Relaxed structures: amorphous As26Ge22Te52

A learned potential made each cell by melting and quenching, and DFT then relaxed it at 0 K.

A cell of the glass, with its volume free (As26Ge22Te52), relaxed in r2SCAN+rVV10:
100
Lattice="14.7678 0 0 0 14.7678 0 0 0 14.7678" pbc="T T T"
As 3.217 9.723 0.084
As 10.263 13.423 0.054
Ge 3.949 1.234 0.18
Te 0.43 4.46 0.168
Ge 11.007 7.196 0.187
Te 11.08 9.821 0.351
Ge 2.763 7.337 0.562
Te 8.144 0.123 0.656
Te 5.013 6.029 0.801
As 1.147 10.532 1.225
Te 6.173 12 1.23
Te 1.597 1.112 1.312
As 14.276 8.703 1.315
Te 12.234 2.055 1.453
Te 8.523 4.522 1.637
Ge 11.482 14.356 1.957
Ge 4.641 9.89 2.134
Te 5.539 1.574 2.194
Te 13.841 13.244 2.174
Te 12.048 6.162 2.363
Te 1.143 7.119 2.606
Te 7.865 8.47 2.726
Ge 5.087 13.791 2.786
As 11.052 10.218 2.908
Te 2.534 13.285 2.942
Ge 5.394 7.727 3.482
Ge 8.714 11.271 3.454
Te 13.322 11.176 3.918
Te 2.513 3.861 3.991
Ge 11.281 7.98 4.045
Te 3.232 10.841 4.163
Te 10.175 14.013 4.224
Te 6.122 4.891 4.652
Te 9.266 2.74 5.028
Te 13.111 4.001 4.992
As 9.006 7.698 4.974
Te 6.252 13.358 5.049
As 0.618 2.608 5.233
As 13.018 8.238 5.807
Te 12.348 14.737 5.814
Te 5.2 1.045 5.875
Ge 3.893 4.969 5.926
As 5.306 8.916 5.887
Te 8.84 10.167 5.942
Ge 11.373 2.359 6.464
Ge 8.272 4.856 6.505
Te 3.074 7.584 6.474
Ge 13.017 5.927 6.846
Te 2.299 13.898 6.849
Te 0.983 11.425 6.973
As 11.837 11.42 7.446
Ge 1.206 3.245 7.546
Te 6.702 7.469 7.692
As 11.593 8.978 7.689
Te 8.343 13.846 7.675
As 3.683 3.302 7.758
Ge 6.649 1.062 8.053
Te 0.419 5.631 8.286
Te 10.923 5.58 8.385
Te 5.109 11.291 8.487
Te 7.37 3.442 8.69
Te 0.119 1.209 8.834
Ge 4.365 7.139 8.816
Ge 10.874 2.942 8.916
As 13.911 11.579 8.878
Ge 3.648 13.38 9.057
Te 13.739 8.996 9.31
As 8.545 10.388 9.44
As 10.292 14.34 9.415
Ge 10.538 11.856 9.538
Te 3.662 4.874 9.862
Te 5.008 0.638 10.03
As 6.911 12.092 10.23
Te 13.172 2.693 10.458
Te 7.911 6.937 10.873
Te 4.127 8.619 10.927
Te 1.982 12.649 10.935
Te 12.812 14.109 11.502
Te 8.78 14.729 11.524
As 8.891 9.348 11.693
Te 11.833 11.47 11.785
As 2.435 0.237 12.111
Te 0.817 9.717 12.184
As 5.39 6.819 12.408
As 9.201 5.297 12.558
Te 6.851 10.657 12.599
Te 7.397 3.397 12.662
Te 12.311 6.831 12.726
As 1.025 3.005 12.831
Ge 10.896 0.222 13.048
Te 3.709 3.089 13.125
As 1.556 6.268 13.451
As 0.497 0.747 13.687
Ge 14.518 7.873 13.71
Te 4.121 13.742 13.668
As 11.209 2.545 13.883
Te 14.764 11.705 13.947
As 5.94 8.182 14.263
Ge 8.868 2.575 14.678
As 8.632 6.501 14.68

A cell of the glass, with its volume free (As26Ge22Te52), relaxed in r2SCAN+rVV10:
100
Lattice="14.7089 0 0 0 14.7089 0 0 0 14.7089" pbc="T T T"
Ge 1.502 6.23 0.043
Te 8.444 7.192 0.142
Ge 1.016 12.865 0.098
Te 8.326 11.268 0.757
Ge 5.983 7.467 0.895
Te 4.43 5.093 0.992
Te 12.521 10.155 1.08
Te 3.889 10.843 1.117
Te 7.702 3.052 1.445
Ge 13.275 4.976 1.442
As 13.368 1.077 1.528
Ge 9.623 9.064 1.635
Te 0.976 2.273 1.73
As 12.021 12.581 1.919
Te 1.948 7.997 2.091
Te 9.12 0.036 2.201
Te 4.767 0.292 2.382
Te 10.982 5.753 2.622
Te 1.023 13.474 2.641
As 9.693 12.223 2.763
Ge 5.814 3.922 3.052
Te 5.727 8.443 3.29
As 0.529 10.985 3.444
Ge 6.98 14.605 3.741
As 12.705 1.95 3.82
Te 8.381 8.799 4.02
Ge 13.068 11.957 4.107
Te 4.097 2.243 4.211
Te 2.037 6.245 4.266
As 11.382 14.599 4.36
Te 7.467 5.28 4.517
As 13.625 8.474 4.497
Te 14.526 4.601 4.577
Ge 12.463 6.309 4.639
Te 6.538 12.227 4.687
As 14.667 0.638 4.864
Te 11.566 9.983 5.062
As 7.454 1.499 5.595
Ge 1.412 11.147 5.77
Te 3.36 9.411 5.901
As 13.132 13.692 5.921
Ge 9.571 0.244 5.984
Te 2.683 13.414 6.2
Te 8.741 12.346 6.352
As 10.952 6.218 6.573
Te 11.326 3.597 6.744
As 14.467 8.102 6.77
Ge 6.393 5.567 6.898
Te 0.475 2.085 7.035
Te 3.992 4.527 7.012
As 14.429 10.483 7.443
Te 5.966 0.455 7.479
Te 6.571 8.11 7.51
As 2.69 8.183 8.138
Ge 1.413 14.636 8.12
As 12.491 7.374 8.222
Te 7.996 4.159 8.44
Te 10.629 9.501 8.433
Te 10.261 0.267 8.479
Te 14.234 5.058 8.627
Ge 7.938 13.741 8.552
Te 5.095 11.178 8.775
As 1.456 10.083 9.189
Ge 11.935 3.728 9.38
As 4.819 8.633 9.417
Te 14.375 13.185 9.472
Te 3.959 4.976 9.733
Te 2.997 0.656 10.093
Ge 6.239 3.888 10.337
As 9.414 8.438 10.507
Te 13.038 1.526 10.647
Te 14.254 8.874 10.606
As 8.092 12.31 10.57
Te 10.668 5.984 10.729
As 0.353 6.371 10.735
As 6.443 1.498 10.904
Te 11.519 11.758 11.122
As 5.692 12.094 11.22
Ge 1.335 13.803 11.41
Te 8.952 1.851 11.617
Ge 13.012 5.785 11.991
Te 2.508 11.509 12.019
Ge 8.721 14.06 12.292
Ge 13.418 3.346 12.44
Te 6.927 5.265 12.434
Te 10.816 9.444 12.501
Te 6.567 9.925 12.514
Te 1.299 3.603 12.599
Te 2.882 7.637 12.836
As 5.229 1.404 13.021
Te 11.084 13.461 13.239
As 0.124 0.017 13.416
Te 14.558 10.743 13.883
Te 6.709 14.193 14.05
As 1.948 1.536 14.096
Ge 4.674 8.995 14.117
Ge 6.064 3.516 14.163
As 3.381 12.785 14.158
Te 13.421 7.027 14.264
Te 12.018 2.971 14.704

A cell of the glass, with its volume free (As26Ge22Te52), relaxed in r2SCAN+rVV10:
100
Lattice="14.6463 0 0 0 14.6463 0 0 0 14.6463" pbc="T T T"
Ge 0.471 4.293 0.091
As 8.54 7.482 0.113
As 8.339 0.626 0.319
As 4.675 7.595 0.349
As 12.745 13.931 0.6
As 9.416 5.119 0.845
Te 12.221 8.354 0.889
Ge 11.81 5.779 0.984
Te 1.119 6.756 1.09
Te 6.695 11.177 1.094
As 1.561 0.553 1.168
Te 3.837 5.239 1.23
Te 6.418 3.996 1.354
Te 5.24 14.427 1.368
Te 10.676 11.84 1.519
Ge 8.368 13.156 1.767
Te 9.486 2.249 2.044
As 7.971 9.022 1.998
Te 1.265 2.948 2.24
As 5.782 7.99 2.522
Te 12.051 0.905 2.57
Te 2.706 10.987 2.589
Te 14.522 13.647 2.619
As 4.561 1.721 3.096
Te 12.566 4.91 3.295
Ge 6.673 5.777 3.27
Ge 14.633 6.43 3.453
Ge 4.656 12.686 3.554
Te 13.875 9.029 3.799
Te 9.175 6.212 3.952
Te 7.823 13.72 4.243
Ge 11.128 9.467 4.287
Te 3.032 8.877 4.352
Te 3.04 0.063 4.507
As 6.538 2.296 4.614
Te 12.04 12.051 4.849
Ge 10.442 14.432 5.061
Te 1.609 5.504 5.224
Te 14.395 1.834 5.265
Te 5.408 4.651 5.257
Te 6.91 9.522 5.513
As 0.881 9.12 5.885
As 0.823 11.585 5.925
Ge 8.634 7.627 6.113
Te 9.562 2.693 6.234
As 12.562 0.761 6.715
Te 5.673 1.169 6.822
Te 10.961 8.541 6.781
Te 4.607 12.121 6.818
Ge 0.261 3.87 6.927
As 12.48 4.56 6.925
As 13.319 11.528 7.159
Te 9.131 13.307 7.496
Ge 8.118 1.16 7.75
Te 7.619 6.022 7.866
As 5.833 10.012 7.87
As 2.252 11.66 7.965
As 11.566 2.581 8.077
Te 3.735 8.407 8.075
Ge 13.729 13.781 8.168
Te 1.655 14.258 8.243
Ge 2.422 3.808 8.398
As 12.277 6.257 8.694
Te 1.183 6.071 9.093
Te 14.308 9.438 9.538
Te 9.745 6.259 9.691
Ge 10.264 13.014 9.872
Te 9.984 10.382 10.126
Te 8.552 2.077 10.155
Te 4.795 4.934 10.151
Te 5.049 14.446 10.204
Ge 13.719 5.248 10.451
Ge 4.39 7.501 10.472
Ge 1.721 2.65 10.553
Te 13.706 2.618 10.596
Te 12.705 13.591 10.583
As 3.102 11.578 10.974
As 12.347 9.995 11.274
Ge 8.858 14.444 11.347
Te 6.447 8.792 11.47
Ge 1.339 9.935 11.515
Ge 2.95 0.668 11.581
As 11.533 7.623 11.731
As 1.467 13.355 11.829
Te 6.941 4.722 12.137
Te 6.628 13.315 12.175
Te 2.48 7.714 12.27
As 13.67 6.547 12.588
Te 2.393 4.181 12.736
Te 9.799 4.551 13.014
Te 10.417 0.486 13.32
Ge 6.512 7.017 13.393
Te 4.059 11.28 13.389
Te 10.145 11.283 13.454
As 12.802 4.535 13.745
Ge 10.421 8.656 13.685
Te 0.075 10.69 13.719
Te 14.494 0.868 13.821
Te 3.785 1.872 13.799
As 1.889 12.57 14.142

A cell of the glass, with its volume free (As26Ge22Te52), relaxed in r2SCAN+rVV10:
100
Lattice="14.7374 0 0 0 14.7374 0 0 0 14.7374" pbc="T T T"
Te 0.484 2.87 0.021
As 14.433 8.606 0.24
Te 5.07 11.151 0.387
Ge 1.089 12.344 0.47
As 13.366 12.654 0.497
Te 6.596 0.029 0.647
Te 5.011 3.914 0.715
Te 4.145 7.257 0.731
Ge 13.769 4.929 0.805
Te 8.732 1.81 1.132
Te 9.745 12.656 1.243
As 10.711 9.477 1.266
Te 11.21 4.117 1.366
Te 1.539 9.961 1.606
Te 2.692 13.98 1.649
Ge 9.161 7.676 2.01
Te 12.759 8.028 2.187
Te 0.529 6.066 2.545
Ge 9.842 0.054 2.722
As 13.351 11.554 2.702
Te 12.293 0.994 2.759
Ge 10.103 5.669 3.127
Te 6.899 8.288 3.091
As 10.893 11.187 3.065
Te 1.022 2.383 3.305
Ge 13.637 13.762 3.825
Te 5.399 1.987 3.959
Ge 1.397 14.493 3.975
Te 8.198 4.165 4.114
Te 5.555 12.134 4.197
As 8.142 11.952 4.503
Te 3.291 5.499 4.589
As 12.728 3.794 5.01
As 8.98 14.234 5.026
Te 11.731 6.288 5.075
Ge 3.594 0.473 5.18
Te 1.794 11.961 5.34
Ge 1.747 3.55 5.483
Ge 6.788 0.509 5.584
As 7.261 8.096 5.681
Te 0.899 8.156 5.874
As 9.493 9.134 5.915
Ge 7.963 5.721 6.201
Te 13.174 9.397 6.185
Te 12.555 13.47 6.193
As 5.147 13.56 6.324
Te 10.97 2.513 6.473
As 14.499 4.564 6.63
Ge 14.354 11.67 6.66
As 4.316 6.482 6.794
As 8.68 11.27 6.877
As 2.972 2.019 6.997
Te 0.725 0.686 7.278
As 10.069 5.68 7.56
Te 6.031 4.675 7.676
Te 2.452 9.595 7.739
Te 7.32 1.846 7.849
As 6.472 10.516 7.758
Ge 9.608 8.053 8.106
As 2.346 6.052 8.272
As 14.61 2.894 8.448
As 12.244 2.329 8.774
Te 7.137 8.254 8.978
Te 9.085 14.632 8.96
Te 0.024 11.49 9.253
Te 13.466 6.044 9.6
As 3.167 7.889 9.701
As 6.617 12.023 9.745
Te 11.285 9.129 9.804
Te 12.221 12.533 9.773
Te 3.264 13.413 9.767
Te 2.843 4.131 10
Te 9.18 4.869 9.997
Te 4.903 0.912 10.27
Ge 11.663 4.271 10.283
Ge 12.536 0.332 10.362
As 8.902 11.817 10.683
Ge 0.661 5.17 11.206
Te 0.178 0.763 11.301
Te 5.123 10.42 11.28
Ge 8.675 0.554 11.509
Te 1.368 7.733 11.609
Te 9.459 9.531 11.847
Te 5.389 6.069 11.851
Te 7.321 2.77 12.024
As 3.984 12.771 12.273
Ge 14.371 3.116 12.355
Te 11.11 0.799 12.505
Te 1.514 11.958 12.647
Te 3.479 1.193 12.7
As 12.006 3.769 12.668
Te 7.883 13.129 12.756
Te 13.151 6.182 13.28
As 6.683 9.991 13.446
Ge 3.446 5.237 13.647
Te 13.137 10.533 13.704
Ge 6.21 7.547 13.827
Ge 5.635 1.963 13.944
Ge 3.129 9.465 14.163
Te 8.499 6.484 14.5

A cell of the glass, with its volume free (As26Ge22Te52), relaxed in r2SCAN+rVV10:
100
Lattice="14.8059 0 0 0 14.8059 0 0 0 14.8059" pbc="T T T"
As 5.778 7.433 0.426
Ge 3.119 11.324 0.398
Te 8.669 4.852 0.565
As 8.318 7.489 0.606
Te 12.208 8.986 0.821
Te 2.781 5.41 0.926
Te 5.375 14.077 0.894
Te 5.723 4.666 1.25
Ge 10.653 13.536 1.249
Te 0.299 12.493 1.305
Ge 7.681 11.36 1.701
Ge 2.951 2.207 2.148
Te 8.887 0.322 2.311
Te 3.098 14.279 2.403
Te 0.308 2.059 2.673
As 3.715 9.677 2.681
Te 12.656 5.063 2.781
As 5.703 8.19 2.817
As 6.979 13.462 2.868
Te 12.015 12.262 3.109
Te 14.581 9.599 3.62
Te 8.477 9.854 3.738
As 11.644 7.208 3.846
Te 11.741 1.31 4.103
Te 8.26 5.472 4.206
As 2.148 6.144 4.175
Ge 2.107 8.6 4.183
Te 4.813 6.23 4.315
Te 4.424 11.449 4.448
Te 9.847 12.001 4.817
Te 3.807 2.659 4.932
Ge 13.038 3.485 4.867
As 0.744 3.157 5.014
As 13.705 7.588 5.12
Te 7.591 2.872 5.25
Te 0.169 13.745 5.157
Ge 10.293 6.166 5.597
As 3.862 0.225 5.818
As 12.563 14.303 6.039
Ge 9.873 1.782 6.15
Te 6.504 0.006 6.436
Ge 0.625 1.164 6.485
As 2.707 6.425 6.605
As 2.253 8.89 6.602
Ge 4.437 10.015 6.617
Te 11.319 4.096 6.891
Te 10.055 8.404 7.054
Te 6.44 8.453 7.268
Te 12.83 8.645 7.401
As 13.327 1.233 7.717
Te 0.464 5.583 7.771
As 0.822 11.846 7.834
As 2.546 0.843 7.959
Te 4.28 12.098 8.193
As 6.384 1.526 8.592
Te 8.446 11.537 8.59
Te 13.083 12.223 8.565
Te 4.295 4.068 8.701
Te 8.207 5.179 8.865
As 4.796 7.862 9.232
As 1.499 13.768 9.291
Te 8.819 1.306 9.462
Te 1.351 9.782 9.544
As 13.915 14.508 9.604
Ge 1.968 4.751 9.719
Ge 9.363 7.47 9.714
Ge 5.895 5.747 9.901
Ge 6.159 11.459 9.909
Te 11.73 6.162 10.023
Ge 8.59 13.619 10.179
Te 5.02 0.244 10.473
Te 1.046 2.491 10.652
Te 12.036 2.246 11.33
Te 12.813 8.657 11.252
Te 5.639 9.301 11.265
Te 10.818 13.261 11.445
Te 2.032 6.59 11.556
As 6.552 13.27 11.56
Ge 10.736 4.519 11.924
Ge 1.332 10.597 12.038
As 4.516 3.591 12.293
As 5.905 5.609 12.368
Te 13.57 11.34 12.41
Ge 8.178 4.468 12.745
Te 2.846 12.661 12.692
As 10.55 0.695 12.813
Te 8.899 8.05 12.866
As 0.541 3.164 13.174
Ge 2.532 4.664 13.281
Te 7.583 1.952 13.442
Ge 11.497 7.888 13.39
Ge 0.436 13.804 13.625
Te 12.191 5.442 13.908
Te 1.978 1.23 14.234
Te 1.795 9.001 14.322
As 5.247 2.595 14.399
Te 9.326 11.887 14.553
Te 12.314 0.238 14.707
Te 5.932 10.311 14.783
Ge 14.267 10.371 14.774

A cell of the glass, with its volume free (As26Ge22Te52), relaxed in r2SCAN+rVV10:
100
Lattice="14.6903 0 0 0 14.6903 0 0 0 14.6903" pbc="T T T"
Te 1.105 1.338 0.143
As 13.053 11.691 0.391
Te 10.035 2.122 0.458
As 11.081 14.415 0.455
As 5.637 14.05 0.749
Te 9.357 8.885 0.766
As 3.59 4.96 0.942
Te 5.168 10.204 0.86
Ge 4.501 1.609 1.017
As 14.61 6.621 1.042
Ge 14.09 2.906 1.424
As 3.867 12.416 1.413
As 0.51 11.897 1.647
Te 1.633 8.403 1.949
Te 6.739 2.745 2.004
Ge 7.526 10.314 2.002
Ge 0.553 14.355 2.09
As 8.41 12.576 2.289
As 3.001 3.088 2.508
As 14.293 4.934 2.875
Te 11.142 5.503 2.917
Ge 3.118 6.474 2.872
As 10.826 9.124 2.887
Te 13.267 1.049 3.115
Te 8.401 5.788 3.18
Ge 5.06 3.982 3.624
Te 10.541 11.692 3.562
As 5.429 6.495 3.803
As 3.984 12.566 3.918
Te 2.444 14.661 3.968
Te 14.354 11.496 4.16
Te 8.891 0.801 4.334
Ge 9.041 8.074 4.332
As 6.263 0.55 4.4
Te 6.992 9.662 4.495
Te 1.667 5.055 4.578
Ge 14.482 8.651 4.743
Ge 2.174 11.298 5.17
Te 11.794 6.023 5.627
Te 5.46 2.713 5.913
Te 2.257 8.807 5.877
Ge 8.3 3.332 6.028
Te 11.631 3.035 6.188
Te 11.763 0.011 6.254
Ge 5.472 6.77 6.346
Te 5.971 13.549 6.488
As 9.799 7.462 6.639
Te 0.982 2.073 6.66
As 9.159 14.402 6.666
Te 12.911 9.546 6.898
Ge 3.387 0.441 6.998
Ge 14.687 14.166 7.087
Te 3.762 5.121 7.273
Te 7.815 5.769 7.36
Te 5.544 9.085 7.514
Te 2.192 12.544 7.498
Te 14.626 6.073 7.624
Te 9.383 11.039 7.566
Te 8.437 1.73 8.406
Ge 14.536 3.635 8.497
As 12.121 3.013 8.822
Ge 6.29 0.037 8.879
Ge 11.71 0.043 9.077
Ge 11.222 12.208 9.083
As 14.134 9.715 9.184
Te 8.219 9.182 9.319
Te 4.041 1.128 9.543
Te 11.173 5.392 9.485
Ge 1.837 6.358 9.624
Te 14.318 14.405 9.691
Te 3.242 9.796 9.902
Te 6.984 12.338 9.882
Te 5.724 4.419 10.341
Te 1.252 3.837 10.629
As 12.373 10.708 10.64
Te 14.19 7.507 10.758
As 6.547 6.858 10.85
Te 10.522 8.945 11.112
As 1.213 11.096 11.088
Te 9.941 13.382 11.255
As 9.986 4.601 11.726
Te 12.881 2.043 12.102
Ge 4.568 10.279 12.126
As 8.508 6.542 12.347
As 6.488 11.885 12.443
Te 7.41 0.853 12.539
As 0.808 9.066 12.506
Ge 6.3 3.236 12.614
Ge 11.871 14.41 12.77
Te 5.351 7.877 13.021
As 5.223 14.016 12.955
Te 14.071 13.008 13.062
Te 3.915 2.546 13.28
Te 2.595 11.596 13.341
Te 11.632 5.615 13.592
Te 13.259 9.34 13.97
Te 1.459 5.256 14.119
Te 7.53 4.972 14.212
Ge 12.26 3.206 14.363
Te 9.219 12.699 14.476
